Relaxed surfaces of LaNa (P-3m1)

Miller indices refer to the conventional cell with roughly a = 3.8 Å, c = 18.3 Å. A slab's termination, or an adsorbate's site, needn't be the most stable one. Unless it was free, the lattice is the bulk crystal's, which may come from another functional.

A (0001) slab (3 La and 3 Na atoms), relaxed in r2SCAN with the first 2 atoms held:
6
Lattice="3.6986 0 0 -1.8493 3.2031 0 0 0 31.39" pbc="T T F"
La 1.849 1.068 14.263
La 0 0 17.266
Na 0 0 7.871
Na 0 2.135 10.98
La 0 2.135 20.323
Na 1.849 1.068 23.488
